Relaxed structures from a DFT study of these cases:
- tricarbonyl(trimethylenemethane)ruthenium adsorbed on a full inhibitor layer of 1,2,4-triazole (bound by triazole + NH2* → C2H2N3* + NH3; 3.4 per nm²) on amorphous Si3N4 with 4.3 NH2 and 4.3 NH per nm²
- the reaction Ru(tmm)(CO)3 → Ru(tmm)(CO)2* + CO (Ru(tmm)(CO)3 = tricarbonyl(trimethylenemethane)ruthenium) at a full inhibitor layer of 1,2,4-triazole (bound by triazole + NH2* → C2H2N3* + NH3; 3.4 per nm²) on amorphous Si3N4 with 4.3 NH2 and 4.3 NH per nm²
- the reaction [C2H2N3]* + Ru(tmm)(CO)3 → [C2H2N3]Ru(tmm)(CO)2* + CO (Ru(tmm)(CO)3 = tricarbonyl(trimethylenemethane)ruthenium) at a full inhibitor layer of 1,2,4-triazole (bound by triazole + NH2* → C2H2N3* + NH3; 3.4 per nm²) on amorphous Si3N4 with 4.3 NH2 and 4.3 NH per nm²
- the reaction N-H* + Ru(tmm)(CO)3 → N-Ru(CO)3(tmm·H)* (Ru(tmm)(CO)3 = tricarbonyl(trimethylenemethane)ruthenium) at a full inhibitor layer of 1,2,4-triazole (bound by triazole + NH2* → C2H2N3* + NH3; 3.4 per nm²) on amorphous Si3N4 with 4.3 NH2 and 4.3 NH per nm²
- tricarbonyl(trimethylenemethane)ruthenium adsorbed on a full inhibitor layer of 1,2,4-triazole (bound by triazole + NH2* → C2H2N3* + NH3; 3.4 per nm²), less one molecule per cell, on amorphous Si3N4 with 4.3 NH2 and 4.3 NH per nm²
- the reaction [C2H2N3]* + Ru(tmm)(CO)3 → [C2H2N3]Ru(tmm)(CO)2* + CO (Ru(tmm)(CO)3 = tricarbonyl(trimethylenemethane)ruthenium) at a full inhibitor layer of 1,2,4-triazole (bound by triazole + NH2* → C2H2N3* + NH3; 3.4 per nm²), less one molecule per cell, on amorphous Si3N4 with 4.3 NH2 and 4.3 NH per nm²
- the reaction N-H* + Ru(tmm)(CO)3 → N-Ru(CO)3(tmm·H)* (Ru(tmm)(CO)3 = tricarbonyl(trimethylenemethane)ruthenium) at a full inhibitor layer of 1,2,4-triazole (bound by triazole + NH2* → C2H2N3* + NH3; 3.4 per nm²), less one molecule per cell, on amorphous Si3N4 with 4.3 NH2 and 4.3 NH per nm²
- the reaction Ru(tmm)(CO)3 → Ru(tmm)(CO)2* + CO (Ru(tmm)(CO)3 = tricarbonyl(trimethylenemethane)ruthenium) at a full inhibitor layer of 1,2,4-triazole (bound by triazole + NH2* → C2H2N3* + NH3; 3.4 per nm²), less one molecule per cell, on amorphous Si3N4 with 4.3 NH2 and 4.3 NH per nm²

They can include metastable forms and reference structures, such as a clean host or a free molecule. Learned potentials proposed many of the starting structures, and made any amorphous part.

A slab (C15H34N54O3RuSi31), relaxed in r2SCAN+rVV10 with the first 39 atoms held:
138
Lattice="10.7284 0 0 0.5929 10.8538 0 0 0 30" pbc="T T F"
H 2.188 4.547 6
H 5.754 2.33 6.18
H 10.494 4.261 6.169
H 3.997 7.335 6.398
H 6.981 8.052 6.417
H 3.483 2.948 6.589
H 6.258 10.457 6.727
H 5.228 4.859 6.786
Si 1.007 4.577 6.898
H 1.956 8.568 7.009
H 10.335 1.802 7.178
N 3.734 6.919 7.282
Si 5.192 1.868 7.478
N 3.711 2.662 7.536
N 8.811 6.255 7.483
H 2.967 10.382 7.474
N 5.474 0.144 7.553
H 8.732 0.884 7.606
H 11.187 8.916 7.608
N 0.959 6.191 7.706
Si 7.428 7.49 7.714
N 8.138 0.096 7.828
Si 4.791 5.75 7.882
Si 2.231 7.385 7.867
N 10.335 8.554 8.019
N 1.193 3.546 8.275
Si 10.277 6.88 8.401
N 3.258 10.443 8.433
Si 10.619 2.415 8.501
N 6.178 6.616 8.522
Si 6.697 0.455 8.707
N 6.376 2.136 8.839
Si 2.889 3.427 8.774
Si 9.291 9.658 8.783
Si 8.696 4.95 8.914
N 7.897 8.588 8.904
N 9.094 3.269 8.985
N 3.942 4.813 9.137
N 2.371 7.853 9.543
Si 2.264 0.799 9.612
N 0.546 1.151 9.571
Si 3.48 9.261 9.632
Si 7.488 3.029 9.846
N 9.801 5.959 9.787
N 7.273 4.739 9.891
N 3.08 2.268 9.997
N 4.979 8.641 10.022
Si 6.636 8.922 10.033
Si 6.425 6.2 10.218
N 7.108 10.532 10.336
N 9.654 10.547 10.303
Si 3.943 5.087 10.828
N 3.421 10.563 10.796
Si 10.53 0.277 10.907
Si 1.965 7.077 11.109
N 7.039 7.594 11.084
N 5.012 6.293 11.245
N 2.317 5.346 11.289
N 7.743 2.45 11.48
Si 10.021 5.762 11.453
Si 8.439 10.341 11.492
Si 3.661 2.46 11.616
N 4.658 3.796 11.642
Si 4.696 7.949 11.631
N 0.973 9.692 11.617
N 11.107 7.06 11.745
N 10.51 4.126 11.843
N 3.033 7.999 12.147
N 4.74 1.257 12.177
Si 4.371 10.701 12.241
N 10.473 1.37 12.289
Si 9.402 2.786 12.337
Si 1.433 4.249 12.323
N 8.977 8.864 12.313
Si 10.65 8.58 12.43
Si 6.441 1.69 12.513
N 8.682 6.019 12.487
Si 7.952 7.528 12.493
N 2.216 2.721 12.569
H 4.936 4.064 12.598
N 5.283 9.28 12.603
N 7.384 0.341 12.906
Si 2.14 9.367 12.868
Si 1.287 1.4 13.2
H 8.631 5.362 13.263
N 2.942 10.851 13.292
H 5.434 9.157 13.599
H 7.776 10.536 13.659
N 8.957 3.317 13.886
N 1.443 5.071 13.92
N 0.855 8.813 13.88
N 6.177 2.459 14.125
N 7.194 7.63 14.103
H 3.477 5.664 14.185
N 5.485 3.614 14.358
H 9.674 3.849 14.384
H 8.399 2.769 14.518
H 6.585 5.622 14.52
C 2.477 5.615 14.591
H 0.95 8.152 14.64
N 0.33 5.183 14.705
N 0.826 1.748 14.864
C 6.732 6.629 14.888
N 7.27 8.769 14.875
H 9.814 0.562 15.222
C 6.267 1.799 15.308
O 3.872 8.743 15.268
H 6.766 0.847 15.413
C 10.556 1.237 15.624
N 1.624 2.527 15.665
C 5.221 3.569 15.656
C 0.778 5.781 15.791
N 2.101 6.078 15.769
N 6.497 7.044 16.116
C 6.847 8.353 16.055
H 4.689 4.364 16.159
N 5.687 2.468 16.284
C 3.631 8.828 16.391
H 10.854 6.015 16.619
C 1.022 2.449 16.833
N 10.639 1.662 16.866
H 6.783 9.02 16.901
H 1.399 2.98 17.694
O 10.936 8.552 17.684
H 3.122 0.809 17.935
C 1.328 8.662 17.9
Ru 3.196 8.87 18.231
H 5.673 10.311 18.42
C 3.592 7.006 18.472
O 3.835 5.905 18.649
C 2.563 0.222 18.654
H 1.574 0.584 18.907
C 5.086 9.715 19.108
C 3.873 10.286 19.604
H 5.634 9.017 19.729
C 3.073 9.419 20.408
H 2.09 9.753 20.715
H 3.565 8.711 21.063

A slab (C15H34N54O3RuSi31), relaxed in r2SCAN+rVV10 with the first 39 atoms held:
138
Lattice="10.7284 0 0 0.5929 10.8538 0 0 0 30" pbc="T T F"
H 2.188 4.547 6
H 5.754 2.33 6.18
H 10.494 4.261 6.169
H 3.997 7.335 6.398
H 6.981 8.052 6.417
H 3.483 2.948 6.589
H 6.258 10.457 6.727
H 5.228 4.859 6.786
Si 1.007 4.577 6.898
H 1.956 8.568 7.009
H 10.335 1.802 7.178
N 3.734 6.919 7.282
Si 5.192 1.868 7.478
N 3.711 2.662 7.536
N 8.811 6.255 7.483
H 2.967 10.382 7.474
N 5.474 0.144 7.553
H 8.732 0.884 7.606
H 11.187 8.916 7.608
N 0.959 6.191 7.706
Si 7.428 7.49 7.714
N 8.138 0.096 7.828
Si 4.791 5.75 7.882
Si 2.231 7.385 7.867
N 10.335 8.554 8.019
N 1.193 3.546 8.275
Si 10.277 6.88 8.401
N 3.258 10.443 8.433
Si 10.619 2.415 8.501
N 6.178 6.616 8.522
Si 6.697 0.455 8.707
N 6.376 2.136 8.839
Si 2.889 3.427 8.774
Si 9.291 9.658 8.783
Si 8.696 4.95 8.914
N 7.897 8.588 8.904
N 9.094 3.269 8.985
N 3.942 4.813 9.137
N 2.371 7.853 9.543
Si 2.268 0.799 9.614
N 0.55 1.152 9.566
Si 3.479 9.261 9.635
Si 7.488 3.03 9.846
N 9.799 5.96 9.783
N 7.272 4.74 9.889
N 3.082 2.27 10.002
N 4.978 8.641 10.026
Si 6.635 8.923 10.032
Si 6.422 6.199 10.219
N 7.105 10.534 10.334
N 9.649 10.56 10.294
Si 3.942 5.08 10.828
N 3.426 10.563 10.802
Si 10.528 0.282 10.896
Si 1.97 7.069 11.106
N 7.021 7.599 11.095
N 5.01 6.287 11.244
N 2.317 5.338 11.284
Si 10.023 5.761 11.447
N 7.745 2.454 11.481
Si 8.438 10.347 11.485
Si 3.661 2.457 11.624
N 4.659 3.793 11.645
Si 4.706 7.943 11.636
N 0.973 9.692 11.59
N 11.111 7.056 11.737
N 10.51 4.126 11.835
N 3.037 7.996 12.144
N 4.741 1.256 12.193
N 10.469 1.369 12.279
Si 9.403 2.789 12.334
Si 1.43 4.248 12.323
N 8.981 8.862 12.281
Si 4.373 10.7 12.254
Si 10.651 8.58 12.407
Si 6.447 1.693 12.517
N 8.678 6.014 12.472
Si 7.957 7.528 12.491
N 2.214 2.717 12.578
H 4.961 4.07 12.591
N 5.273 9.275 12.621
Si 2.135 9.369 12.841
N 7.386 0.339 12.902
Si 1.276 1.4 13.202
H 8.646 5.366 13.255
N 2.936 10.844 13.299
H 5.523 9.17 13.601
H 7.783 10.531 13.657
N 8.976 3.33 13.887
N 1.446 5.057 13.92
N 0.853 8.817 13.855
N 6.207 2.482 14.118
N 7.276 7.655 14.135
H 3.529 5.373 14.249
N 5.57 3.67 14.344
H 9.694 3.872 14.371
H 8.448 2.772 14.537
C 2.521 5.448 14.632
H 0.929 8.164 14.622
N 0.334 5.279 14.684
H 7.005 5.628 14.766
N 7.348 8.848 14.828
N 0.76 1.73 14.85
C 7.09 6.669 15.048
H 9.79 0.457 15.11
C 6.326 1.852 15.315
H 6.794 0.886 15.428
H 3.362 8.75 15.406
C 10.467 1.175 15.55
N 1.456 2.562 15.69
C 5.363 3.669 15.654
C 0.829 5.783 15.801
N 2.178 5.911 15.818
H 2.623 0.249 16.026
C 7.194 8.477 16.083
H 4.875 4.491 16.157
N 5.818 2.571 16.295
N 7.026 7.143 16.273
C 3.848 8.546 16.353
H 4.255 7.553 16.481
H 10.919 6.064 16.627
N 10.447 1.613 16.789
C 0.787 2.457 16.821
H 7.205 9.193 16.889
O 10.57 9.159 16.878
C 3.088 0.015 16.975
C 4.401 9.642 17.088
C 0.898 9.227 17.321
H 3.387 0.857 17.585
H 1.08 3.008 17.702
Ru 2.636 9.217 18.107
C 4.857 9.313 18.403
H 5.311 8.343 18.57
C 2.409 7.482 18.877
H 5.176 10.115 19.058
O 2.302 6.431 19.314
C 2.151 10.271 19.632
O 1.296 0.075 20.529

A slab (C15H34N54O3RuSi31), relaxed in r2SCAN+rVV10 with the first 39 atoms held:
138
Lattice="10.7284 0 0 0.5929 10.8538 0 0 0 30" pbc="T T F"
H 2.188 4.547 6
H 5.754 2.33 6.18
H 10.494 4.261 6.169
H 3.997 7.335 6.398
H 6.981 8.052 6.417
H 3.483 2.948 6.589
H 6.258 10.457 6.727
H 5.228 4.859 6.786
Si 1.007 4.577 6.898
H 1.956 8.568 7.009
H 10.335 1.802 7.178
N 3.734 6.919 7.282
Si 5.192 1.868 7.478
N 3.711 2.662 7.536
N 8.811 6.255 7.483
H 2.967 10.382 7.474
N 5.474 0.144 7.553
H 8.732 0.884 7.606
H 11.187 8.916 7.608
N 0.959 6.191 7.706
Si 7.428 7.49 7.714
N 8.138 0.096 7.828
Si 4.791 5.75 7.882
Si 2.231 7.385 7.867
N 10.335 8.554 8.019
N 1.193 3.546 8.275
Si 10.277 6.88 8.401
N 3.258 10.443 8.433
Si 10.619 2.415 8.501
N 6.178 6.616 8.522
Si 6.697 0.455 8.707
N 6.376 2.136 8.839
Si 2.889 3.427 8.774
Si 9.291 9.658 8.783
Si 8.696 4.95 8.914
N 7.897 8.588 8.904
N 9.094 3.269 8.985
N 3.942 4.813 9.137
N 2.371 7.853 9.543
Si 2.264 0.799 9.612
N 0.546 1.151 9.571
Si 3.479 9.262 9.633
Si 7.488 3.029 9.846
N 9.801 5.959 9.786
N 7.273 4.739 9.891
N 3.08 2.269 9.998
N 4.978 8.641 10.021
Si 6.636 8.922 10.033
Si 6.425 6.201 10.218
N 7.109 10.532 10.335
N 9.654 10.546 10.302
Si 3.943 5.087 10.828
N 3.422 10.563 10.796
Si 10.53 0.276 10.908
Si 1.966 7.077 11.109
N 7.039 7.594 11.084
N 5.013 6.293 11.245
N 2.318 5.346 11.29
N 7.744 2.45 11.479
Si 10.022 5.762 11.453
Si 8.439 10.341 11.492
Si 3.661 2.46 11.616
N 4.658 3.797 11.642
Si 4.697 7.949 11.631
N 0.973 9.692 11.619
N 11.108 7.06 11.745
N 10.511 4.127 11.842
N 3.033 7.999 12.147
N 4.74 1.257 12.178
Si 4.37 10.702 12.242
N 10.472 1.37 12.288
Si 9.402 2.787 12.336
Si 1.434 4.251 12.324
N 8.978 8.863 12.313
Si 10.651 8.58 12.431
Si 6.441 1.69 12.513
N 8.683 6.019 12.487
Si 7.952 7.528 12.493
N 2.216 2.721 12.571
H 4.936 4.064 12.599
N 5.283 9.281 12.601
N 7.384 0.34 12.905
Si 2.141 9.366 12.87
Si 1.286 1.401 13.201
H 8.625 5.355 13.257
N 2.942 10.851 13.292
H 5.441 9.16 13.597
H 7.775 10.535 13.658
N 8.957 3.323 13.883
N 1.443 5.071 13.923
N 0.855 8.811 13.881
N 6.18 2.459 14.125
N 7.194 7.63 14.102
H 3.479 5.656 14.196
N 5.484 3.612 14.358
H 9.675 3.857 14.378
H 8.401 2.775 14.518
H 6.595 5.619 14.525
C 2.478 5.607 14.6
H 0.951 8.151 14.641
N 0.33 5.181 14.706
N 0.817 1.746 14.862
C 6.735 6.628 14.889
N 7.263 8.771 14.871
H 9.8 0.563 15.204
O 3.84 8.725 15.243
C 6.273 1.8 15.309
H 6.777 0.851 15.415
C 10.538 1.238 15.612
N 1.606 2.526 15.67
C 5.221 3.568 15.656
C 0.777 5.769 15.798
N 2.101 6.061 15.782
N 6.496 7.046 16.115
C 6.838 8.357 16.05
H 4.687 4.36 16.16
N 5.692 2.468 16.285
C 3.642 8.819 16.373
H 10.852 5.997 16.627
C 0.991 2.452 16.831
N 10.607 1.667 16.854
H 6.767 9.026 16.894
H 1.359 2.985 17.695
H 3.037 0.823 17.869
O 11.032 8.378 17.861
C 1.427 8.549 18.012
Ru 3.295 8.867 18.233
H 5.683 10.464 18.269
C 3.793 7.026 18.474
C 2.549 0.216 18.623
O 4.08 5.933 18.635
H 1.555 0.526 18.92
C 5.172 9.841 18.995
C 3.954 10.345 19.548
H 5.796 9.191 19.597
C 3.252 9.443 20.404
H 2.268 9.721 20.76
H 3.822 8.778 21.041

A slab (C15H34N54O3RuSi31), relaxed in r2SCAN+rVV10 with the first 39 atoms held:
138
Lattice="10.7284 0 0 0.5929 10.8538 0 0 0 30" pbc="T T F"
H 2.188 4.547 6
H 5.754 2.33 6.18
H 10.494 4.261 6.169
H 3.997 7.335 6.398
H 6.981 8.052 6.417
H 3.483 2.948 6.589
H 6.258 10.457 6.727
H 5.228 4.859 6.786
Si 1.007 4.577 6.898
H 1.956 8.568 7.009
H 10.335 1.802 7.178
N 3.734 6.919 7.282
Si 5.192 1.868 7.478
N 3.711 2.662 7.536
N 8.811 6.255 7.483
H 2.967 10.382 7.474
N 5.474 0.144 7.553
H 8.732 0.884 7.606
H 11.187 8.916 7.608
N 0.959 6.191 7.706
Si 7.428 7.49 7.714
N 8.138 0.096 7.828
Si 4.791 5.75 7.882
Si 2.231 7.385 7.867
N 10.335 8.554 8.019
N 1.193 3.546 8.275
Si 10.277 6.88 8.401
N 3.258 10.443 8.433
Si 10.619 2.415 8.501
N 6.178 6.616 8.522
Si 6.697 0.455 8.707
N 6.376 2.136 8.839
Si 2.889 3.427 8.774
Si 9.291 9.658 8.783
Si 8.696 4.95 8.914
N 7.897 8.588 8.904
N 9.094 3.269 8.985
N 3.942 4.813 9.137
N 2.371 7.853 9.543
Si 2.269 0.801 9.617
N 0.551 1.143 9.554
Si 3.474 9.264 9.647
Si 7.49 3.028 9.838
N 9.806 5.956 9.767
N 7.27 4.737 9.882
N 3.072 2.274 10.015
N 4.974 8.644 10.018
Si 6.63 8.93 10.032
Si 6.422 6.196 10.216
N 7.105 10.54 10.335
N 9.652 10.55 10.297
Si 3.947 5.069 10.829
N 3.418 10.578 10.83
Si 10.537 0.267 10.883
Si 1.985 7.063 11.1
N 6.999 7.607 11.106
N 5.01 6.278 11.232
N 2.326 5.331 11.294
Si 10.044 5.749 11.417
N 7.761 2.444 11.464
Si 8.434 10.355 11.49
Si 3.659 2.45 11.64
N 4.657 3.781 11.642
Si 4.729 7.934 11.633
N 0.988 9.69 11.603
N 0.39 7.052 11.709
N 10.538 4.115 11.779
N 3.05 7.994 12.132
N 4.737 1.261 12.242
N 10.479 1.363 12.249
Si 9.426 2.79 12.287
Si 1.435 4.242 12.328
N 8.976 8.857 12.267
Si 4.383 10.691 12.28
N 8.671 5.981 12.394
Si 10.646 8.57 12.376
Si 6.452 1.72 12.53
Si 7.974 7.502 12.476
N 2.215 2.704 12.623
H 4.961 4.073 12.591
N 5.301 9.278 12.596
N 7.384 0.355 12.916
Si 2.137 9.323 12.872
Si 1.257 1.382 13.212
H 8.623 5.311 13.157
N 2.931 10.807 13.379
H 5.7 9.205 13.529
H 7.761 10.56 13.676
N 9.057 3.373 13.838
N 0.819 8.78 13.842
N 1.387 5.02 13.942
N 6.286 2.631 14.069
N 5.615 3.816 14.225
H 9.77 3.98 14.246
N 7.432 7.559 14.174
N 10.961 5.459 14.533
H 8.639 2.811 14.558
H 3.405 4.899 14.597
H 0.903 8.104 14.588
N 0.588 1.627 14.835
C 2.391 5.187 14.823
N 7.282 8.758 14.833
H 9.84 0.081 14.853
H 7.77 5.56 14.882
O 4.57 7.167 14.856
C 7.617 6.602 15.118
C 4.048 8.174 15.088
C 10.248 0.958 15.336
C 6.764 2.28 15.286
H 7.353 1.394 15.455
C 5.739 4.078 15.515
N 0.859 2.683 15.659
C 0.636 5.852 15.727
Ru 3.444 9.775 15.853
H 5.312 4.965 15.958
N 1.966 5.721 15.952
C 5.089 10.65 15.968
C 7.377 8.42 16.107
N 6.448 3.164 16.21
N 7.584 7.101 16.333
O 5.47 0.248 16.39
N 9.811 1.522 16.442
H 10.663 6.244 16.452
C 10.66 2.576 16.591
H 0.663 9.624 16.643
H 1.472 7.988 16.947
C 1.551 9.065 16.908
H 7.301 9.151 16.895
H 1.31 0.854 17.337
H 10.602 3.274 17.412
C 2.156 0.225 17.565
C 2.541 9.681 17.717
H 3.699 7.84 17.798
C 3.761 8.922 17.796
H 2.971 0.696 18.1
H 4.606 9.349 18.324
O 7.895 5.979 20.894
C 7.178 5.199 21.276

A slab (C14H34N54O2RuSi31), relaxed in r2SCAN+rVV10 with the first 39 atoms held:
136
Lattice="10.7284 0 0 0.5929 10.8538 0 0 0 30" pbc="T T F"
H 2.188 4.547 6
H 5.754 2.33 6.18
H 10.494 4.261 6.169
H 3.997 7.335 6.398
H 6.981 8.052 6.417
H 3.483 2.948 6.589
H 6.258 10.457 6.727
H 5.228 4.859 6.786
Si 1.007 4.577 6.898
H 1.956 8.568 7.009
H 10.335 1.802 7.178
N 3.734 6.919 7.282
Si 5.192 1.868 7.478
N 3.711 2.662 7.536
N 8.811 6.255 7.483
H 2.967 10.382 7.474
N 5.474 0.144 7.553
H 8.732 0.884 7.606
H 11.187 8.916 7.608
N 0.959 6.191 7.706
Si 7.428 7.49 7.714
N 8.138 0.096 7.828
Si 4.791 5.75 7.882
Si 2.231 7.385 7.867
N 10.335 8.554 8.019
N 1.193 3.546 8.275
Si 10.277 6.88 8.401
N 3.258 10.443 8.433
Si 10.619 2.415 8.501
N 6.178 6.616 8.522
Si 6.697 0.455 8.707
N 6.376 2.136 8.839
Si 2.889 3.427 8.774
Si 9.291 9.658 8.783
Si 8.696 4.95 8.914
N 7.897 8.588 8.904
N 9.094 3.269 8.985
N 3.942 4.813 9.137
N 2.371 7.853 9.543
Si 2.269 0.801 9.617
N 0.551 1.143 9.554
Si 3.474 9.264 9.647
Si 7.49 3.028 9.838
N 9.806 5.956 9.767
N 7.27 4.738 9.882
N 3.072 2.275 10.015
N 4.974 8.645 10.017
Si 6.63 8.931 10.032
Si 6.421 6.196 10.216
N 7.105 10.54 10.335
N 9.652 10.55 10.297
Si 3.947 5.069 10.829
N 3.418 10.578 10.83
Si 10.537 0.267 10.883
Si 1.985 7.063 11.101
N 6.996 7.608 11.107
N 5.01 6.277 11.231
N 2.326 5.331 11.293
Si 10.044 5.749 11.417
N 7.761 2.443 11.463
Si 8.434 10.354 11.49
Si 3.659 2.45 11.64
N 4.658 3.78 11.641
Si 4.731 7.934 11.633
N 0.988 9.69 11.603
N 0.391 7.052 11.709
N 10.538 4.115 11.778
N 3.051 7.995 12.131
N 4.737 1.261 12.242
N 10.479 1.364 12.249
Si 9.426 2.789 12.286
Si 1.435 4.242 12.327
N 8.976 8.856 12.265
Si 4.382 10.691 12.282
N 8.671 5.981 12.393
Si 10.647 8.57 12.376
Si 6.452 1.72 12.53
Si 7.974 7.501 12.476
N 2.215 2.704 12.623
H 4.964 4.074 12.59
N 5.3 9.279 12.596
N 7.384 0.354 12.915
Si 2.138 9.324 12.871
H 8.613 5.305 13.149
Si 1.257 1.382 13.213
N 2.93 10.807 13.379
H 5.707 9.208 13.527
H 7.761 10.56 13.676
N 9.057 3.376 13.836
N 0.819 8.78 13.842
N 1.387 5.02 13.941
N 6.288 2.633 14.067
N 5.622 3.822 14.22
H 9.771 3.982 14.243
N 7.435 7.56 14.174
N 10.962 5.459 14.532
H 8.639 2.814 14.557
H 3.406 4.899 14.595
H 0.904 8.104 14.588
N 0.586 1.627 14.836
C 2.392 5.187 14.822
N 7.276 8.76 14.828
H 9.845 0.073 14.852
H 7.8 5.568 14.89
O 4.572 7.166 14.857
C 7.635 6.608 15.122
C 4.051 8.174 15.088
C 10.248 0.953 15.334
C 6.766 2.284 15.284
H 7.352 1.397 15.455
C 5.747 4.086 15.51
N 0.85 2.684 15.659
C 0.637 5.852 15.726
Ru 3.447 9.775 15.854
H 5.325 4.977 15.951
N 1.967 5.721 15.951
C 5.09 10.655 15.965
C 7.38 8.429 16.103
N 6.454 3.171 16.206
N 7.603 7.113 16.334
O 5.469 0.256 16.387
N 9.805 1.515 16.439
H 10.666 6.245 16.451
C 10.649 2.574 16.589
H 0.663 9.618 16.646
C 1.556 9.063 16.904
H 7.3 9.162 16.888
H 1.477 7.986 16.952
H 1.31 0.853 17.332
H 10.583 3.272 17.409
C 2.156 0.226 17.562
C 2.543 9.682 17.717
H 3.708 7.844 17.802
C 3.765 8.927 17.799
H 2.968 0.7 18.1
H 4.609 9.357 18.326

A slab (C15H34N54O3RuSi31), relaxed in r2SCAN+rVV10 with the first 39 atoms held:
138
Lattice="10.7284 0 0 0.5929 10.8538 0 0 0 30" pbc="T T F"
H 2.188 4.547 6
H 5.754 2.33 6.18
H 10.494 4.261 6.169
H 3.997 7.335 6.398
H 6.981 8.052 6.417
H 3.483 2.948 6.589
H 6.258 10.457 6.727
H 5.228 4.859 6.786
Si 1.007 4.577 6.898
H 1.956 8.568 7.009
H 10.335 1.802 7.178
N 3.734 6.919 7.282
Si 5.192 1.868 7.478
N 3.711 2.662 7.536
N 8.811 6.255 7.483
H 2.967 10.382 7.474
N 5.474 0.144 7.553
H 8.732 0.884 7.606
H 11.187 8.916 7.608
N 0.959 6.191 7.706
Si 7.428 7.49 7.714
N 8.138 0.096 7.828
Si 4.791 5.75 7.882
Si 2.231 7.385 7.867
N 10.335 8.554 8.019
N 1.193 3.546 8.275
Si 10.277 6.88 8.401
N 3.258 10.443 8.433
Si 10.619 2.415 8.501
N 6.178 6.616 8.522
Si 6.697 0.455 8.707
N 6.376 2.136 8.839
Si 2.889 3.427 8.774
Si 9.291 9.658 8.783
Si 8.696 4.95 8.914
N 7.897 8.588 8.904
N 9.094 3.269 8.985
N 3.942 4.813 9.137
N 2.371 7.853 9.543
Si 2.271 0.802 9.618
N 0.553 1.143 9.552
Si 3.474 9.264 9.646
Si 7.491 3.029 9.835
N 9.805 5.956 9.768
N 7.27 4.738 9.884
N 3.072 2.276 10.018
N 4.974 8.644 10.019
Si 6.629 8.931 10.032
Si 6.421 6.197 10.218
N 7.105 10.54 10.334
N 9.654 10.553 10.294
Si 3.946 5.067 10.828
N 3.42 10.576 10.829
Si 10.54 0.267 10.88
Si 1.985 7.06 11.1
N 6.991 7.611 11.115
N 5.008 6.277 11.231
N 2.324 5.328 11.292
Si 10.042 5.748 11.42
N 7.763 2.439 11.456
Si 8.436 10.356 11.486
Si 3.658 2.451 11.646
N 4.655 3.78 11.644
Si 4.731 7.934 11.636
N 0.989 9.689 11.599
N 0.391 7.048 11.711
N 10.535 4.113 11.778
N 3.05 7.991 12.134
N 4.736 1.258 12.24
N 10.481 1.361 12.245
Si 9.426 2.783 12.283
Si 1.433 4.239 12.324
N 8.982 8.856 12.254
Si 4.379 10.691 12.282
N 8.671 5.985 12.399
Si 10.65 8.568 12.371
Si 6.452 1.717 12.517
Si 7.976 7.506 12.479
N 2.211 2.702 12.626
H 5.006 4.089 12.572
N 5.293 9.278 12.605
N 7.382 0.353 12.91
Si 2.138 9.325 12.867
H 8.558 5.274 13.118
Si 1.254 1.381 13.217
N 2.927 10.809 13.374
H 5.701 9.208 13.535
H 7.753 10.556 13.667
N 9.053 3.363 13.834
N 0.822 8.776 13.839
N 1.393 5.014 13.94
N 6.304 2.658 14.039
N 5.798 3.925 14.145
H 9.765 3.971 14.242
N 7.482 7.596 14.195
N 10.969 5.429 14.547
H 8.639 2.793 14.551
H 3.427 4.938 14.568
H 0.909 8.095 14.58
N 0.56 1.599 14.839
C 2.408 5.198 14.807
N 7.281 8.807 14.819
H 10.474 10.843 14.816
O 4.604 7.196 14.893
H 8.057 5.67 14.952
C 7.82 6.701 15.159
C 4.048 8.179 15.15
C 10.237 0.882 15.31
C 6.732 2.29 15.268
C 5.952 4.215 15.426
H 7.212 1.346 15.467
N 0.759 2.662 15.674
C 0.65 5.821 15.738
H 5.626 5.158 15.836
N 1.985 5.716 15.945
Ru 3.393 9.734 15.966
C 7.495 8.535 16.094
C 5.024 10.628 16.119
N 6.537 3.242 16.158
N 9.75 1.417 16.41
N 7.831 7.248 16.353
O 5.396 0.253 16.532
H 10.679 6.197 16.473
C 10.548 2.506 16.586
C 3.541 2.814 16.56
H 0.583 9.546 16.667
H 1.392 7.903 16.94
C 1.465 8.98 16.939
H 7.415 9.291 16.857
H 10.437 3.196 17.409
H 1.207 0.762 17.473
O 3.398 3.1 17.642
C 2.043 0.118 17.704
H 3.595 7.733 17.837
C 2.428 9.57 17.795
C 3.652 8.814 17.881
H 2.839 0.56 18.29
H 4.477 9.222 18.454
